Relaxed structures from a DFT study of these cases:
- N on O's site near the interface of amorphous SiO2 on amorphous InGaZnO4 (model 2)
- N on O's site with added H near the interface of amorphous SiO2 on amorphous InGaZnO4 (model 2)

They can include metastable forms and reference structures, such as a clean host or a free molecule. Learned potentials proposed many of the starting structures, and made any amorphous part.

A periodic cell (Ga20In20NO149Si35Zn20, charge +3, net moment 2 μB), relaxed in r2SCAN:
245
Lattice="11 0 0 0 11 0 0 0 26.7144" pbc="T T T"
In 10.996 9.025 0.004
In 8.411 5.791 0.05
O 3.551 9.028 0.137
Zn 9.042 1.152 0.191
O 7.018 1.457 0.177
Zn 10.785 3.514 0.527
O 7.266 3.949 0.53
O 6.715 6.894 0.736
Zn 5.885 0.145 0.886
O 6.78 9.461 0.892
O 9.738 10.537 0.969
Ga 2.57 10.484 1.052
Zn 2.682 7.538 1.18
O 9.744 7.806 1.247
Zn 2.427 2.524 1.659
O 3.947 6.223 1.701
O 4.242 0.04 1.768
O 9.645 2.436 1.847
O 1.47 9.141 1.784
O 1.095 4.074 1.936
O 1.631 0.83 2.105
O 9.105 5.329 2.064
In 8.491 9.208 2.217
Zn 10.736 6.558 2.263
Zn 10.594 0.666 2.383
In 7.912 3.442 2.54
In 5.72 6.662 2.572
O 1.462 6.798 3.013
O 3.475 3.256 3.064
In 2.827 5.204 3.147
O 6.639 2.019 3.372
O 7.451 7.654 3.436
Ga 4.584 10.253 3.428
O 8.964 10.769 3.535
In 0.007 3.494 3.587
O 6.775 5.073 3.632
Ga 1.657 8.576 3.583
O 3.555 8.74 3.725
Ga 8.496 6.008 3.762
O 6.371 10.177 3.788
Zn 4.86 2.384 4.018
Zn 1.956 0.773 4.117
O 0.244 1.614 4.301
Ga 7.396 0.652 4.374
O 9.189 4.058 4.363
O 4.469 6.235 4.438
O 10.008 6.847 4.372
O 3.856 0.617 4.459
O 0.965 9.972 4.593
O 1.537 4.584 5.044
Zn 10.143 0.085 5.098
Zn 6.911 8.676 5.116
Ga 5.802 5.158 5.325
Ga 3.749 7.7 5.442
O 8.644 1.27 5.64
O 1.805 7.747 5.61
O 4.636 3.649 5.66
In 0.297 6.251 5.851
O 5.038 8.989 6.002
Ga 2.804 3.602 6.065
O 6.166 0.964 6.208
O 6.746 6.765 6.16
In 9.074 3.169 6.333
O 8.27 9.501 6.262
O 2.514 1.803 6.45
O 7.15 4.242 6.391
Ga 1.141 9.46 6.436
In 4.301 0.082 6.467
O 0.005 10.935 6.874
O 9.731 5.208 6.966
O 3.996 6.655 7.052
Zn 7.811 0.309 7.248
Zn 6.139 2.712 7.171
Ga 7.922 5.802 7.23
O 2.701 9.934 7.286
Ga 0.94 1.391 7.387
O 10.831 2.845 7.499
Zn 5.599 7.714 7.497
O 10.962 8.463 7.625
Ga 9.112 8.811 7.698
O 2.58 4.134 7.858
O 7.983 2.209 8.104
Zn 0.331 4.455 8.292
Ga 2.954 5.93 8.317
O 1.092 6.213 8.365
O 8.694 7.159 8.441
O 4.473 0.668 8.58
Zn 3.277 2.467 8.746
O 5.333 3.143 8.886
O 6.892 5.497 8.906
O 8.318 10.024 8.909
O 1.648 1.292 9.114
O 5.431 8.695 9.075
Ga 0.775 7.903 9.221
In 3.635 9.815 9.163
O 2.571 8.022 9.693
Ga 8.489 2.629 9.779
Ga 5.495 4.694 9.837
O 3.994 5.792 9.857
Ga 8.346 6.015 9.894
O 9.89 1.522 10.226
Zn 9.648 10.63 10.183
O 9.143 4.377 10.3
In 5.236 1.486 10.382
In 6.921 9.056 10.407
Ga 0.666 1.934 10.488
O 0 9.133 10.547
O 3.65 2.828 10.736
O 0.905 3.744 10.87
O 0.171 6.432 10.85
O 7.236 2.172 11.108
O 3.377 10.667 11.061
Ga 3.7 7.166 11.16
O 8.105 7.25 11.214
O 5.931 10.739 11.339
Ga 2.622 3.999 11.625
O 6.021 4.894 11.608
O 8.486 9.93 11.697
In 1.54 10.066 11.754
Zn 10.253 4.224 11.896
O 5.379 7.94 11.854
O 0.804 1.026 12.085
N 10.948 6.443 12.071
O 2.896 5.768 12.279
O 2.803 8.352 12.371
In 9.579 8.357 12.421
In 7.379 0.517 12.63
Zn 6.888 3.496 12.607
In 6.742 6.482 12.778
In 4.392 9.791 12.753
Zn 1.596 7.147 13.292
O 2.591 3.422 13.374
O 8.161 4.751 13.453
O 0.362 8.887 13.475
O 6.073 2.079 13.577
O 10.394 3.522 13.678
O 8.949 0.847 13.838
O 2.367 10.561 13.81
In 1.017 2.044 13.865
O 8.307 7.495 13.884
O 5.678 10.662 14.136
In 3.446 5.047 14.3
O 5.274 6.205 14.35
Si 9.171 4.143 14.616
Si 1.139 9.881 14.587
Si 5.559 1.152 14.822
O 0.105 0.074 14.976
Si 9.46 0.068 15.126
O 2.14 6.541 15.102
O 8.897 9.562 15.187
O 4.059 1.533 15.269
Si 8.188 8.137 15.388
O 8.305 3.087 15.459
O 4.036 8.228 15.576
O 1.592 2.539 15.71
O 9.806 5.163 15.715
Si 5.298 7.214 15.666
O 6.6 8.137 15.69
O 1.499 8.988 15.862
O 6.545 1.285 16.099
Si 2.551 7.792 16.116
Si 3.097 2.445 16.189
O 3.853 3.997 16.174
O 9.119 0.803 16.504
Si 7.967 1.932 16.545
O 8.9 7.371 16.586
O 5.106 6.209 16.908
Si 9.38 5.915 17.113
Si 4.641 4.759 17.459
O 3.103 1.973 17.702
O 2.62 7.509 17.673
O 5.904 3.9 17.885
O 8.175 5.146 17.855
O 8.011 2.505 18.037
O 10.554 6.163 18.179
O 0.704 0.793 18.42
Si 7.394 3.904 18.543
O 3.609 4.883 18.656
Si 1.96 1.784 18.833
O 1.35 3.211 19.269
Si 2.581 7.934 19.252
O 9.829 9.781 19.257
O 2.991 9.472 19.486
Si 10.818 0.051 19.582
Si 10.843 6.563 19.744
O 1.111 7.555 19.765
O 2.846 1.099 19.999
O 7.401 3.946 20.14
O 3.626 7.05 20.084
Si 3.773 5.455 20.185
O 9.897 1.139 20.371
O 9.661 7.432 20.437
O 0.111 5.171 20.538
Si 9.254 8.994 20.608
O 0.932 10.495 20.631
Si 2.528 10.616 20.555
Si 1.228 4 20.681
O 5.242 5.216 20.72
O 2.637 4.721 21.05
O 7.662 9.049 20.958
Si 6.494 4.473 21.384
Si 9.358 0.59 21.81
O 0.947 2.863 21.791
O 9.787 9.977 21.842
O 7.736 0.54 21.902
O 3.149 10.507 22.012
O 5.908 3.244 22.249
Si 7.2 10.012 22.212
O 7.313 5.524 22.256
O 5.609 9.874 22.294
O 10.01 1.504 22.968
Si 4.384 10.62 23.021
Si 0.433 2.254 23.185
O 4.883 1.106 23.394
O 9.601 4.981 23.386
O 8.836 7.409 23.368
Si 8.254 5.895 23.51
Si 5.332 2.63 23.606
O 7.791 9.72 23.707
O 1.379 1.21 24.015
O 3.982 3.377 24.175
O 0.452 3.466 24.244
O 0.937 5.999 24.257
Si 8.854 8.684 24.363
O 3.893 9.925 24.389
Si 10.768 4.894 24.47
O 6.479 2.812 24.756
O 3.205 7.344 24.795
O 10.284 9.227 24.813
O 7.544 5.641 24.912
Si 4.008 8.645 25.347
Si 2.05 6.358 25.37
O 5.585 8.29 25.428
Si 1.222 1.247 25.634
Si 3.481 3.522 25.697
O 8.168 8.182 25.786
O 2.75 4.948 25.91
O 10.237 4.922 26.031
O 10.806 1.808 26.207
O 2.405 2.34 26.241
O 1.538 10.781 26.24
Si 6.384 2.91 26.368
Si 6.736 8.232 26.523
O 1.295 7.126 26.589
O 4.772 3.177 26.676

A periodic cell (Ga20In20NO149Si35Zn20, net moment 1 μB), relaxed in r2SCAN:
245
Lattice="11 0 0 0 11 0 0 0 26.7144" pbc="T T T"
In 8.393 5.784 0.101
In 10.981 9.026 0.069
Zn 9.014 1.15 0.238
O 6.976 1.446 0.158
O 3.508 9.046 0.152
O 7.236 3.949 0.541
Zn 10.714 3.507 0.62
O 6.7 6.908 0.747
O 6.787 9.484 0.909
Zn 5.889 0.176 1.002
O 9.733 10.537 0.996
Ga 2.531 10.512 1.11
Zn 2.65 7.555 1.243
O 9.715 7.797 1.292
Zn 2.341 2.541 1.731
O 3.947 6.234 1.69
O 4.216 0.041 1.799
O 9.525 2.4 1.791
O 1.426 9.168 1.815
O 1.007 4.065 2.019
O 9.067 5.319 2.102
O 1.611 0.84 2.161
In 8.475 9.223 2.27
Zn 10.69 6.553 2.362
Zn 10.551 0.719 2.451
In 7.881 3.43 2.589
In 5.709 6.653 2.594
O 1.474 6.826 2.941
O 3.522 3.319 2.966
In 2.825 5.236 3.189
O 6.586 1.99 3.356
O 7.456 7.634 3.46
Ga 4.548 10.254 3.468
O 8.922 10.812 3.542
O 6.738 5.06 3.646
Ga 1.611 8.582 3.641
O 3.517 8.747 3.706
In 0.045 3.605 3.799
Ga 8.477 5.976 3.844
O 6.35 10.182 3.756
Zn 4.804 2.388 4.022
Zn 1.902 0.825 4.269
O 0.146 1.633 4.251
Ga 7.345 0.662 4.431
O 9.13 4.063 4.408
O 4.424 6.251 4.416
O 10.053 6.732 4.428
O 3.844 0.62 4.492
O 0.899 10.008 4.617
O 1.528 4.636 5.077
Zn 6.869 8.675 5.117
Zn 10.068 0.091 5.152
Ga 5.716 5.138 5.334
Ga 3.701 7.71 5.451
O 1.775 7.772 5.543
O 8.614 1.342 5.648
O 4.553 3.638 5.597
O 5.013 9.008 5.96
Ga 2.75 3.612 6.13
In 0.231 6.327 6.124
O 6.635 6.728 6.13
O 8.291 9.566 6.102
O 6.158 0.96 6.226
O 2.343 1.795 6.277
In 9.019 3.242 6.418
O 7.027 4.222 6.411
In 4.286 0.068 6.51
Ga 1.069 9.474 6.461
O 10.964 10.964 6.93
O 3.959 6.668 7.025
O 9.539 5.301 7.122
Zn 7.839 0.379 7.284
Zn 6.13 2.683 7.259
Ga 7.724 5.792 7.328
O 2.671 9.881 7.257
Ga 0.872 1.476 7.41
O 10.871 3.013 7.425
O 10.851 8.312 7.44
Zn 5.548 7.743 7.489
Ga 9.031 8.832 7.58
O 2.79 4.106 7.893
O 8.019 2.258 8.129
O 1.055 6.09 8.18
Ga 2.956 5.944 8.356
O 8.194 7.395 8.361
O 4.404 0.621 8.581
Zn 10.989 4.498 8.681
O 8.345 10.118 8.785
Zn 3.319 2.496 8.86
O 5.388 3.065 8.997
O 5.388 8.742 9.046
O 1.655 1.409 9.08
O 7.178 5.242 9.071
Ga 0.644 7.809 9.223
In 3.51 9.72 9.169
O 2.554 7.748 9.552
Ga 8.579 2.683 9.806
O 4.157 5.761 9.797
Ga 8.697 6.169 9.831
Ga 5.637 4.648 9.911
O 0.471 9.566 10.03
Zn 9.808 10.57 10.011
O 9.465 4.362 10.146
O 9.944 1.498 10.165
O 10.319 7.05 10.232
In 7.001 8.952 10.293
In 5.264 1.349 10.413
Ga 0.682 1.974 10.508
O 3.671 2.638 10.841
O 1.026 3.794 10.814
O 7.335 2.149 11.104
Ga 3.688 7.09 11.118
O 3.458 10.591 11.056
O 7.853 7.137 11.176
O 6.064 10.631 11.311
O 8.695 9.756 11.523
Ga 2.719 3.915 11.65
O 5.902 4.745 11.743
In 1.538 10.109 11.738
Zn 10.53 4.591 11.913
O 5.287 7.877 11.857
O 0.892 1.101 12.098
O 3.018 5.677 12.227
In 9.61 7.996 12.268
O 2.696 8.268 12.289
In 7.602 0.4 12.453
Zn 6.907 3.391 12.665
N 10.8 6.303 12.7
In 4.377 9.658 12.749
In 6.666 6.42 12.768
Zn 1.48 7.031 13.159
O 0.275 9.131 13.296
O 2.574 3.423 13.424
O 6.179 1.845 13.501
O 10.302 3.419 13.625
O 8.053 4.721 13.56
O 2.433 10.519 13.807
O 8.954 0.702 13.878
In 0.952 2.09 13.894
O 8.123 7.586 13.852
O 5.596 10.479 14.183
In 3.469 5.077 14.255
O 5.274 6.236 14.418
Si 1.125 9.883 14.486
Si 9.145 4.067 14.595
Si 5.6 0.991 14.762
O 0.159 0.092 15.03
O 2.169 6.508 15.069
O 4.144 1.541 15.23
Si 9.516 10.975 15.171
Si 8.144 8.108 15.382
O 8.987 9.473 15.365
O 8.282 3.018 15.479
O 4.012 8.252 15.615
O 1.633 2.492 15.738
O 9.849 5.016 15.736
Si 5.286 7.254 15.716
O 1.417 8.917 15.742
O 6.582 8.175 15.831
Si 2.507 7.775 16.044
O 6.575 1.133 16.065
Si 3.159 2.423 16.139
O 3.881 3.993 16.153
O 9.165 0.767 16.527
Si 7.959 1.835 16.525
O 8.826 7.208 16.519
O 5.079 6.236 16.962
Si 9.395 5.817 17.08
Si 4.647 4.754 17.429
O 2.53 7.517 17.625
O 3.17 1.959 17.673
O 5.918 3.906 17.86
O 8.262 5.025 17.919
O 7.935 2.389 18.041
O 10.559 6.17 18.149
O 0.749 0.782 18.405
Si 7.391 3.818 18.535
O 3.628 4.829 18.653
Si 2.018 1.773 18.786
Si 2.564 7.918 19.193
O 1.392 3.185 19.261
O 9.865 9.775 19.254
O 2.982 9.455 19.454
Si 10.853 0.053 19.561
Si 10.845 6.545 19.71
O 1.12 7.529 19.781
O 2.891 1.082 19.968
O 3.64 7.044 20.003
O 7.351 3.87 20.143
Si 3.785 5.452 20.151
O 9.922 1.137 20.35
O 9.675 7.423 20.427
O 0.11 5.143 20.501
Si 2.555 10.605 20.526
Si 9.283 8.989 20.6
O 0.958 10.511 20.63
Si 1.247 3.99 20.66
O 5.242 5.241 20.739
O 2.639 4.744 21.032
O 7.692 9.053 20.963
Si 6.476 4.445 21.383
Si 9.39 0.591 21.792
O 0.979 2.865 21.79
O 9.818 9.978 21.832
O 7.767 0.542 21.891
O 3.192 10.484 21.977
Si 7.237 10.016 22.222
O 5.85 3.239 22.254
O 7.326 5.466 22.268
O 5.646 9.878 22.32
O 10.034 1.515 22.944
Si 4.395 10.607 23.026
Si 0.456 2.263 23.188
O 4.868 1.1 23.403
O 9.607 4.986 23.41
O 8.797 7.403 23.369
Si 8.247 5.877 23.53
Si 5.297 2.631 23.625
O 7.841 9.738 23.71
O 1.377 1.215 24.034
O 3.942 3.366 24.192
O 0.464 3.48 24.236
O 0.928 6.006 24.288
Si 8.861 8.666 24.386
O 3.874 9.906 24.374
Si 10.766 4.894 24.508
O 6.453 2.827 24.757
O 3.205 7.345 24.812
O 10.302 9.163 24.84
O 7.546 5.636 24.936
Si 2.043 6.374 25.402
Si 3.987 8.656 25.38
O 5.571 8.323 25.457
Si 1.199 1.264 25.662
Si 3.454 3.524 25.725
O 8.148 8.188 25.793
O 2.74 4.958 25.924
O 10.223 4.906 26.057
O 10.778 1.828 26.2
O 2.373 2.36 26.259
O 1.526 10.804 26.267
Si 6.362 2.908 26.38
O 1.288 7.147 26.603
Si 6.727 8.254 26.553
O 4.755 3.179 26.674

A periodic cell (Ga20In20NO149Si35Zn20, charge +1), relaxed in r2SCAN:
245
Lattice="11 0 0 0 11 0 0 0 26.7144" pbc="T T T"
In 8.413 5.788 0.09
In 0.012 9.032 0.068
O 3.537 9.059 0.142
Zn 9.046 1.159 0.239
O 7.011 1.452 0.157
O 7.269 3.948 0.532
Zn 10.751 3.518 0.605
O 6.72 6.909 0.748
O 6.811 9.481 0.919
Zn 5.912 0.17 0.959
O 9.76 10.545 1.004
Ga 2.565 10.517 1.101
Zn 2.691 7.565 1.234
O 9.753 7.807 1.301
Zn 2.381 2.549 1.717
O 3.981 6.247 1.708
O 4.253 0.043 1.791
O 9.578 2.415 1.812
O 1.467 9.171 1.819
O 1.048 4.079 2.008
O 9.095 5.33 2.105
O 1.645 0.847 2.158
Zn 10.73 6.554 2.349
In 8.506 9.224 2.268
Zn 10.587 0.715 2.446
In 7.915 3.443 2.581
In 5.751 6.659 2.603
O 3.526 3.312 3.006
O 1.502 6.829 2.962
In 2.855 5.241 3.184
O 6.63 2.002 3.359
O 7.494 7.641 3.478
Ga 4.589 10.258 3.455
Ga 1.645 8.587 3.637
O 8.957 10.8 3.559
O 6.78 5.07 3.666
O 3.551 8.754 3.721
In 0.063 3.587 3.76
Ga 8.521 5.982 3.848
O 6.384 10.18 3.783
Zn 4.851 2.396 4.013
Zn 1.94 0.815 4.236
O 0.189 1.629 4.267
Ga 7.384 0.668 4.422
O 9.17 4.061 4.414
O 4.477 6.253 4.432
O 3.876 0.628 4.473
O 10.086 6.744 4.451
O 0.941 10.003 4.627
O 1.555 4.62 5.079
Zn 6.917 8.682 5.139
Zn 10.113 0.091 5.151
Ga 5.772 5.154 5.356
Ga 3.74 7.715 5.445
O 4.612 3.633 5.62
O 1.809 7.771 5.57
O 8.648 1.328 5.658
O 5.042 9.009 5.983
Ga 2.792 3.588 6.1
In 0.291 6.288 6.104
O 6.183 0.965 6.218
O 6.707 6.764 6.187
O 8.32 9.553 6.183
O 2.389 1.777 6.304
In 9.058 3.224 6.419
O 7.084 4.25 6.434
In 4.311 0.082 6.483
Ga 1.12 9.464 6.469
O 10.986 10.941 6.937
O 3.998 6.654 7.018
O 9.617 5.258 7.125
Zn 6.14 2.7 7.225
Zn 7.842 0.358 7.281
Ga 7.819 5.813 7.343
O 2.706 9.917 7.27
Ga 0.899 1.45 7.41
O 10.882 2.969 7.489
Zn 5.563 7.745 7.499
O 10.94 8.35 7.553
Ga 9.117 8.858 7.646
O 2.79 4.077 7.872
O 8.011 2.233 8.127
O 1.102 6.102 8.191
Ga 2.982 5.898 8.307
O 8.476 7.329 8.44
O 4.449 0.66 8.567
Zn 0.034 4.491 8.694
Zn 3.312 2.466 8.826
O 8.332 10.095 8.851
O 5.405 3.106 8.972
O 1.66 1.337 9.101
O 7.139 5.355 9.069
O 5.411 8.729 9.066
In 3.574 9.781 9.164
Ga 0.722 7.802 9.265
O 2.587 7.858 9.568
Ga 8.551 2.658 9.802
O 4.13 5.786 9.784
Ga 5.623 4.685 9.877
Ga 8.69 6.116 9.907
Zn 9.736 10.603 10.111
O 9.934 1.504 10.179
O 9.391 4.334 10.17
In 6.982 8.997 10.345
O 0.237 9.37 10.303
In 5.275 1.424 10.394
O 10.633 6.656 10.369
Ga 0.677 1.981 10.486
O 3.661 2.701 10.804
O 0.994 3.809 10.767
O 3.427 10.671 11.039
O 7.303 2.17 11.114
Ga 3.732 7.153 11.077
O 7.963 7.212 11.203
O 6.007 10.686 11.317
Ga 2.696 3.979 11.593
O 8.591 9.857 11.639
O 5.906 4.816 11.704
In 1.546 10.137 11.746
O 5.349 7.927 11.838
Zn 10.488 4.587 11.914
N 10.767 6.539 11.896
O 0.855 1.115 12.092
O 2.963 5.755 12.176
O 2.772 8.349 12.253
In 9.543 8.2 12.442
In 7.481 0.468 12.549
Zn 6.895 3.457 12.628
In 4.391 9.737 12.725
In 6.682 6.454 12.759
Zn 1.424 7.097 12.882
O 2.528 3.5 13.371
O 0.326 9.015 13.394
O 6.122 1.974 13.523
O 8.061 4.77 13.513
O 10.351 3.586 13.629
O 2.406 10.547 13.797
O 8.952 0.825 13.855
In 0.945 2.136 13.861
O 8.169 7.529 13.924
In 3.391 5.159 14.229
O 5.63 10.589 14.15
O 5.247 6.255 14.381
Si 1.13 9.907 14.53
Si 9.138 4.165 14.592
Si 5.569 1.095 14.777
O 2.042 6.611 14.932
O 0.126 0.118 14.978
Si 9.485 0.052 15.136
O 4.094 1.583 15.228
O 8.911 9.552 15.249
Si 8.116 8.165 15.42
O 8.331 3.076 15.464
O 3.968 8.241 15.572
O 1.592 2.55 15.704
O 9.776 5.178 15.707
Si 5.254 7.265 15.688
O 6.538 8.212 15.784
O 1.431 9.019 15.831
Si 2.453 7.79 16.005
O 6.559 1.244 16.062
Si 3.112 2.483 16.131
O 3.826 4.053 16.129
O 9.137 0.799 16.513
Si 7.966 1.908 16.521
O 8.816 7.361 16.61
O 5.076 6.256 16.938
Si 9.349 5.919 17.101
Si 4.63 4.777 17.412
O 2.505 7.452 17.573
O 3.129 2.009 17.655
O 5.905 3.909 17.801
O 8.191 5.117 17.886
O 7.971 2.471 18.026
O 10.534 6.182 18.162
O 0.732 0.811 18.402
Si 7.366 3.88 18.514
O 3.644 4.835 18.658
Si 2.003 1.794 18.791
Si 2.556 7.915 19.136
O 1.39 3.205 19.277
O 9.859 9.796 19.257
O 2.962 9.461 19.368
Si 10.853 0.068 19.565
Si 10.843 6.559 19.721
O 1.123 7.535 19.752
O 2.9 1.078 19.937
O 3.647 7.068 19.954
O 7.321 3.921 20.116
Si 3.788 5.482 20.15
O 9.937 1.154 20.367
O 9.685 7.444 20.441
O 0.104 5.159 20.511
Si 2.569 10.593 20.48
Si 9.294 9.01 20.611
O 0.972 10.51 20.609
Si 1.249 4.014 20.673
O 5.235 5.287 20.767
O 2.635 4.785 21.03
O 7.706 9.07 20.978
Si 6.472 4.478 21.386
Si 9.408 0.606 21.81
O 0.999 2.888 21.805
O 9.839 9.994 21.84
O 7.786 0.556 21.914
O 3.226 10.446 21.919
O 5.859 3.259 22.248
Si 7.258 10.029 22.241
O 7.351 5.479 22.262
O 5.67 9.88 22.337
O 10.057 1.528 22.961
Si 4.399 10.607 23
Si 0.478 2.278 23.199
O 4.849 1.112 23.363
O 9.631 4.993 23.413
O 8.821 7.409 23.376
Si 8.269 5.883 23.528
Si 5.303 2.632 23.611
O 7.867 9.746 23.727
O 1.405 1.227 24.038
O 3.959 3.375 24.193
O 0.488 3.489 24.254
O 0.954 6.017 24.293
Si 8.886 8.669 24.393
O 3.874 9.912 24.353
Si 10.79 4.906 24.51
O 6.462 2.808 24.747
O 3.237 7.346 24.817
O 10.327 9.168 24.848
O 7.561 5.634 24.93
Si 2.071 6.379 25.405
Si 4.011 8.669 25.366
O 5.598 8.349 25.454
Si 1.226 1.27 25.664
Si 3.48 3.531 25.727
O 8.176 8.183 25.803
O 2.765 4.964 25.935
O 10.246 4.923 26.062
O 10.806 1.833 26.208
O 2.402 2.364 26.269
O 1.548 10.809 26.27
Si 6.389 2.91 26.369
O 1.32 7.152 26.612
Si 6.75 8.256 26.552
O 4.783 3.186 26.678

A periodic cell (Ga20In20NO149Si35Zn20, charge +2, net moment 1 μB), relaxed in r2SCAN:
245
Lattice="11 0 0 0 11 0 0 0 26.7144" pbc="T T T"
In 0.013 9.014 0.049
In 8.424 5.785 0.086
O 3.543 9.033 0.147
Zn 9.055 1.144 0.23
O 7.024 1.447 0.168
O 7.277 3.941 0.538
Zn 10.771 3.504 0.574
O 6.725 6.894 0.75
Zn 5.908 0.154 0.929
O 6.801 9.462 0.917
O 9.759 10.526 1.001
Ga 2.57 10.49 1.089
Zn 2.69 7.542 1.222
O 9.753 7.785 1.284
Zn 2.401 2.522 1.694
O 3.972 6.225 1.711
O 4.257 0.025 1.783
O 9.614 2.413 1.834
O 1.47 9.147 1.816
O 1.073 4.065 1.98
O 1.649 0.825 2.149
O 9.11 5.313 2.105
In 8.503 9.196 2.249
Zn 10.735 6.538 2.328
Zn 10.599 0.678 2.428
In 7.915 3.424 2.566
In 5.745 6.643 2.595
O 3.504 3.272 3.036
O 1.489 6.804 2.986
In 2.842 5.209 3.167
O 6.638 1.981 3.357
Ga 4.588 10.232 3.441
O 7.488 7.622 3.469
Ga 1.647 8.568 3.628
O 8.957 10.759 3.558
In 0.03 3.532 3.681
O 6.777 5.049 3.651
O 3.551 8.729 3.736
Ga 8.519 5.969 3.83
O 6.377 10.149 3.799
Zn 4.858 2.363 4.002
Zn 1.945 0.788 4.209
O 0.198 1.602 4.274
Ga 7.39 0.636 4.4
O 9.172 4.035 4.405
O 4.464 6.22 4.443
O 3.874 0.602 4.463
O 10.064 6.745 4.462
O 0.948 9.974 4.629
Zn 10.126 0.066 5.132
O 1.54 4.576 5.065
Zn 6.914 8.655 5.136
Ga 5.775 5.122 5.332
Ga 3.738 7.686 5.455
O 4.623 3.598 5.63
O 1.8 7.745 5.601
O 8.643 1.277 5.655
In 0.315 6.219 6.042
O 5.037 8.974 6.006
Ga 2.792 3.548 6.064
O 6.173 0.938 6.217
O 6.71 6.746 6.163
O 8.298 9.503 6.235
O 2.404 1.745 6.325
In 9.066 3.168 6.393
O 7.103 4.219 6.408
In 4.307 0.052 6.467
Ga 1.125 9.446 6.472
O 10.982 10.923 6.921
O 3.991 6.633 7.048
O 9.64 5.196 7.091
Zn 6.126 2.682 7.196
Zn 7.821 0.307 7.266
Ga 7.845 5.785 7.266
O 2.704 9.91 7.278
Ga 0.899 1.417 7.404
O 10.855 2.913 7.535
Zn 5.573 7.703 7.509
O 10.959 8.409 7.652
Ga 9.119 8.821 7.687
O 2.744 4.037 7.846
O 7.987 2.194 8.117
O 1.093 6.119 8.204
Ga 2.954 5.834 8.281
O 8.58 7.22 8.431
O 4.45 0.658 8.569
Zn 0.022 4.492 8.637
Zn 3.288 2.426 8.795
O 5.393 3.092 8.948
O 8.315 10.04 8.891
O 6.93 5.446 8.962
O 1.644 1.275 9.112
O 5.412 8.694 9.081
In 3.6 9.791 9.159
Ga 0.738 7.819 9.282
O 2.561 7.958 9.652
Ga 8.496 2.619 9.793
O 3.992 5.745 9.841
Ga 5.51 4.664 9.866
Ga 8.436 6.019 9.871
O 9.897 1.506 10.206
O 9.261 4.354 10.179
Zn 9.668 10.617 10.165
In 5.241 1.443 10.398
In 6.941 9.019 10.386
Ga 0.656 1.952 10.472
O 10.916 6.492 10.473
O 0.06 9.232 10.533
O 3.652 2.785 10.768
O 0.924 3.781 10.757
O 3.412 10.681 11.045
O 7.261 2.164 11.126
Ga 3.69 7.163 11.111
O 8.067 7.217 11.193
O 5.962 10.707 11.336
Ga 2.625 4.011 11.576
O 5.967 4.864 11.652
O 8.512 9.884 11.681
N 10.834 6.436 11.829
O 5.367 7.916 11.838
In 1.557 10.125 11.753
Zn 10.387 4.47 11.907
O 0.83 1.084 12.082
O 2.843 5.789 12.223
In 9.645 8.291 12.34
O 2.796 8.368 12.318
In 7.419 0.485 12.607
Zn 6.876 3.477 12.622
In 4.403 9.759 12.736
In 6.741 6.473 12.767
Zn 1.493 7.157 13.12
O 2.53 3.474 13.343
O 8.103 4.761 13.484
O 0.366 8.908 13.484
O 6.092 2.027 13.56
O 10.355 3.541 13.639
O 8.958 0.832 13.843
O 2.385 10.565 13.797
In 0.965 2.095 13.86
O 8.325 7.508 13.851
O 5.658 10.625 14.144
In 3.396 5.099 14.254
O 5.25 6.202 14.336
Si 9.148 4.141 14.598
Si 1.151 9.896 14.573
Si 5.561 1.121 14.807
O 0.119 0.093 14.973
O 2.089 6.593 15.012
Si 9.476 0.056 15.13
O 4.071 1.555 15.25
O 8.909 9.557 15.224
Si 8.195 8.13 15.356
O 8.301 3.074 15.452
Si 5.295 7.213 15.645
O 4.029 8.221 15.562
O 1.593 2.558 15.697
O 9.798 5.142 15.711
O 6.601 8.129 15.652
O 1.513 9.033 15.872
O 6.549 1.256 16.089
O 3.84 4.027 16.145
Si 2.527 7.797 16.062
Si 3.102 2.467 16.159
O 9.133 0.804 16.504
Si 7.965 1.916 16.533
O 8.878 7.349 16.567
O 5.122 6.219 16.903
Si 9.369 5.903 17.1
Si 4.644 4.765 17.428
O 2.593 7.471 17.62
O 3.112 1.992 17.676
O 5.903 3.891 17.846
O 8.176 5.131 17.862
O 7.998 2.487 18.03
O 10.541 6.159 18.17
O 0.721 0.797 18.413
Si 7.382 3.888 18.529
O 3.635 4.87 18.65
Si 1.984 1.784 18.815
Si 2.581 7.92 19.192
O 1.374 3.203 19.278
O 9.85 9.783 19.262
O 2.987 9.463 19.423
Si 10.843 0.053 19.578
Si 10.85 6.555 19.73
O 1.123 7.54 19.741
O 2.881 1.084 19.966
O 3.642 7.057 20.029
O 7.369 3.93 20.129
Si 3.791 5.465 20.167
O 9.926 1.141 20.375
O 9.683 7.433 20.441
O 0.12 5.164 20.527
Si 2.559 10.599 20.517
Si 9.283 8.996 20.615
O 0.962 10.496 20.62
Si 1.248 4.002 20.682
O 5.249 5.247 20.742
O 2.649 4.744 21.038
O 7.694 9.052 20.977
Si 6.49 4.468 21.389
Si 9.393 0.591 21.816
O 0.983 2.874 21.806
O 9.825 9.979 21.845
O 7.771 0.541 21.915
O 3.201 10.47 21.964
O 5.886 3.244 22.249
Si 7.24 10.013 22.236
O 7.338 5.489 22.27
O 5.651 9.867 22.327
O 10.044 1.51 22.97
Si 4.4 10.604 23.017
Si 0.466 2.26 23.2
O 4.874 1.101 23.385
O 9.624 4.98 23.409
O 8.832 7.402 23.38
Si 8.268 5.88 23.53
Si 5.324 2.624 23.612
O 7.843 9.729 23.725
O 1.401 1.211 24.033
O 3.977 3.367 24.19
O 0.477 3.47 24.258
O 0.953 5.999 24.284
Si 8.879 8.668 24.388
O 3.886 9.909 24.375
Si 10.786 4.892 24.5
O 6.479 2.806 24.753
O 3.229 7.335 24.812
O 10.316 9.182 24.842
O 7.564 5.632 24.935
Si 2.069 6.36 25.396
Si 4.013 8.649 25.364
O 5.596 8.316 25.451
Si 1.232 1.249 25.656
Si 3.489 3.518 25.719
O 8.178 8.178 25.804
O 2.766 4.947 25.93
O 10.249 4.914 26.057
O 10.814 1.81 26.214
O 2.412 2.343 26.262
O 1.55 10.787 26.264
Si 6.397 2.903 26.371
Si 6.748 8.237 26.547
O 1.316 7.13 26.609
O 4.788 3.173 26.681
